Relaxed structures: Fm-3m VN(100) on Pm-3n V3Ge(100)

5 cells of VN(100) on 2 of V3Ge(100), with [031] along [011]; the film is strained by +3.2% and +3.2% in the plane and −1.5% along its normal. The learned potential PET-MAD placed the film on the substrate, for up to three pairs of terminations. DFT then relaxed up to 6 Å on each side of the interface, with the rest of the substrate held and the rest of the film rigid, and the same atoms of each slab alone.

The interface (10 Ge, 30 N and 60 V atoms), relaxed in r2SCAN+rVV10:
100
Lattice="4.7298 4.7298 0 -4.7298 4.7298 0 0 0 35.84" pbc="T T F"
Ge 2.359 2.367 6.933
Ge 2.359 7.096 6.933
V -3.697 4.729 7.001
V -1.036 4.729 7
V 1.033 4.729 7.001
V 3.694 4.729 7
V -0.003 2.366 7.97
V -0.003 7.096 7.97
V -2.367 3.553 9.264
V 2.363 3.553 9.264
Ge -0.003 4.73 9.333
Ge 4.727 4.73 9.333
V -2.369 5.908 9.264
V 2.361 5.908 9.264
V 0 2.365 10.419
V 0 7.095 10.419
Ge -2.365 2.365 11.616
Ge 2.365 2.365 11.616
V -3.547 4.73 11.616
V -1.182 4.73 11.616
V 1.182 4.73 11.616
V 3.547 4.73 11.616
V 0.001 2.375 12.812
V -0.004 7.101 12.81
V -2.366 3.547 13.945
V 2.366 3.569 13.915
V -2.365 5.909 13.946
Ge -0.001 0.013 14.012
Ge 0.004 4.739 14.024
V 2.363 5.931 13.998
V -0.035 2.369 15.205
V 0.023 7.109 15.188
Ge 2.372 2.408 16.102
Ge -2.382 2.423 16.254
V 3.517 4.727 16.439
V -3.589 4.812 16.422
V -1.139 4.795 16.425
V 1.195 4.689 16.498
V -0.056 2.242 17.576
V 0.026 7.026 17.569
N -0.972 5.591 18.318
N -3.606 5.762 18.355
N 2.326 4.475 18.522
V -2.236 7.199 18.757
V 4.347 4.612 18.913
V 2.122 6.407 18.936
N -1.131 2.902 19.015
V 0.311 4.251 19.004
N 0.866 7.93 19.03
V -2.348 4.467 19.13
V 2.466 4.481 20.676
N -1.409 7.313 20.666
N -0.338 0.579 20.825
V 1.312 1.716 20.912
N 0.591 3.701 20.896
N 1.702 6.392 20.939
V -1.074 2.51 20.995
N -2.254 4.572 20.974
V -0.287 5.695 21.044
V 0.509 8.021 21.061
N 2.52 4.427 22.826
V -0.536 0.786 22.901
N 1.506 1.681 22.876
N -1.238 2.747 22.937
V 0.759 3.502 22.916
V -2.126 4.801 22.883
N -0.207 5.465 22.942
V -1.293 7.274 22.876
V 1.842 6.342 22.958
N 0.596 8.291 22.966
N -0.338 0.755 24.901
V 1.553 1.701 24.901
V -1.284 2.647 24.901
N 0.607 3.592 24.901
N -2.23 4.538 24.901
V 2.499 4.538 24.901
V -0.338 5.484 24.901
N 1.553 6.43 24.901
N -1.285 7.376 24.901
V 0.607 8.322 24.901
N 1.566 1.707 26.914
N -1.272 2.653 26.914
N 2.512 4.545 26.914
N -0.326 5.491 26.914
N 0.62 8.329 26.914
V -0.326 0.763 26.985
V 0.62 3.601 26.985
V -2.218 4.547 26.985
V 1.566 6.439 26.985
V -1.272 7.385 26.985
V 1.558 1.702 28.78
V -1.28 2.648 28.78
V 2.504 4.54 28.78
V -0.334 5.486 28.78
V 0.612 8.324 28.78
N -0.328 0.758 28.997
N 0.618 3.596 28.997
N -2.22 4.542 28.997
N 1.564 6.434 28.997
N -1.274 7.38 28.997

The strained slab of Fm-3m VN(100) alone (30 N and 30 V atoms), relaxed in r2SCAN+rVV10:
60
Lattice="4.7298 4.7298 0 -4.7298 4.7298 0 0 0 24" pbc="T T F"
N 0.569 8.261 6.836
N 1.513 1.677 6.948
N -1.3 2.685 6.936
N -0.395 5.448 6.859
N 2.454 4.593 6.951
V -0.359 0.477 7.123
V 0.346 3.677 7.126
V 1.663 6.599 7.128
V -1.339 7.152 7.11
V -2.275 4.559 7.171
V 2.514 4.747 8.944
V -0.562 5.512 8.922
V 0.363 8.272 8.935
N -0.312 0.768 9.013
V -1.362 2.481 9.024
N 0.489 3.625 8.967
N -2.348 4.45 9.029
V -3.072 6.383 9.001
N 1.391 6.471 9.003
N -1.41 7.458 9.037
V -0.622 0.791 11.041
N 1.35 1.736 11.008
N -1.356 2.73 11.013
N 2.439 4.442 10.981
V -2.299 4.718 11.002
N -0.343 5.5 10.97
N 0.516 8.332 11.041
V 0.59 3.765 11.077
V 1.639 6.354 11.053
V -1.461 7.11 11.101
N -0.441 0.754 13.009
V 1.451 1.7 13.009
V -1.387 2.646 13.009
N 0.505 3.591 13.009
N -2.333 4.537 13.009
V 2.397 4.537 13.009
V -0.441 5.483 13.009
N 1.451 6.429 13.009
N -1.387 7.375 13.009
V 0.505 8.321 13.009
N 1.463 1.707 15.023
N -1.375 2.652 15.023
N 2.409 4.544 15.023
N -0.429 5.49 15.023
N 0.517 8.328 15.023
V -0.428 0.762 15.093
V 0.517 3.6 15.093
V -2.32 4.546 15.093
V 1.463 6.438 15.093
V -1.375 7.384 15.093
V 1.455 1.701 16.888
V -1.383 2.647 16.888
V 2.401 4.539 16.888
V -0.437 5.485 16.888
V 0.509 8.323 16.888
N -0.431 0.757 17.105
N 0.515 3.595 17.105
N -2.323 4.541 17.105
N 1.461 6.433 17.105
N -1.377 7.378 17.105

The interface (10 Ge, 30 N and 60 V atoms), relaxed in r2SCAN+rVV10:
100
Lattice="4.7298 4.7298 0 -4.7298 4.7298 0 0 0 35.84" pbc="T T F"
V -0.006 2.364 6.641
V -0.006 7.093 6.641
Ge -0.003 4.729 7.583
Ge 4.727 4.729 7.583
V -2.367 3.496 7.788
V 2.363 3.496 7.788
V -2.367 5.96 7.8
V 2.363 5.96 7.8
V 0.002 2.365 8.766
V 0.002 7.095 8.766
V -3.541 4.731 10.045
V -1.185 4.732 10.045
V 1.189 4.731 10.045
V 3.545 4.732 10.045
Ge -2.363 2.367 10.119
Ge 2.367 2.367 10.119
V 0.003 2.365 11.243
V 0.003 7.095 11.243
V 2.355 3.548 12.421
V -2.357 3.551 12.427
Ge 0.002 4.729 12.402
Ge 4.726 4.73 12.371
V -2.358 5.902 12.428
V 2.357 5.901 12.418
V -0.003 2.363 13.62
V -0.01 7.097 13.616
V -3.53 4.713 14.672
V -1.188 4.707 14.747
V 3.521 4.714 14.691
V 1.169 4.72 14.762
Ge -2.366 7.077 14.787
Ge 2.359 7.081 14.806
V 0.008 2.37 16.079
V -0.019 7.029 16.105
Ge 0.051 9.401 16.808
Ge -0.074 4.717 16.984
V 2.38 3.601 17.09
V -2.512 3.422 17.234
V 2.585 5.866 17.169
V -2.492 5.999 17.214
N -1.278 2.484 18.875
N 2.689 4.377 18.939
V -0.034 0.896 19.132
V 0.674 3.23 19.145
N -2.8 6.241 19.101
V -0.893 7.246 19.213
N 0.953 8.257 19.155
N -0.075 5.278 19.329
V 1.444 6.406 19.304
V -1.789 4.439 19.366
V 2.893 4.329 20.897
V -1.047 2.492 21.009
N -0.087 0.631 21.111
N 0.937 3.443 21.15
V -2.966 6.387 21.111
N 1.838 6.258 21.181
N -1.05 7.177 21.195
V 0.702 8.222 21.225
N -2.009 4.378 21.26
V -0.068 5.098 21.325
N -1.022 2.404 23.113
N 2.708 4.362 23.101
V -0.087 0.456 23.216
V 0.625 3.473 23.215
V -1.753 4.338 23.22
N -0.042 5.444 23.236
V 2.015 6.141 23.224
N -2.942 6.294 23.187
V -0.982 7.487 23.195
N 0.953 8.15 23.181
N -0.091 0.635 25.173
V -1.037 2.527 25.173
N 0.855 3.473 25.173
N -1.983 4.418 25.173
V 2.747 4.418 25.173
V -0.091 5.364 25.173
V -2.929 6.311 25.173
N 1.801 6.311 25.173
N -1.037 7.256 25.173
V 0.855 8.202 25.173
N -1.024 2.534 27.186
N 2.76 4.425 27.186
N -0.078 5.371 27.186
N -2.916 6.317 27.186
N 0.868 8.209 27.186
V -0.078 0.643 27.257
V 0.868 3.481 27.257
V -1.97 4.427 27.257
V 1.814 6.319 27.257
V -1.024 7.265 27.257
V -1.032 2.528 29.052
V 2.751 4.42 29.052
V -0.086 5.366 29.052
V -2.924 6.312 29.052
V 0.86 8.204 29.052
N -0.081 0.638 29.269
N 0.865 3.476 29.269
N -1.972 4.422 29.269
N 1.811 6.314 29.269
N -1.026 7.26 29.269
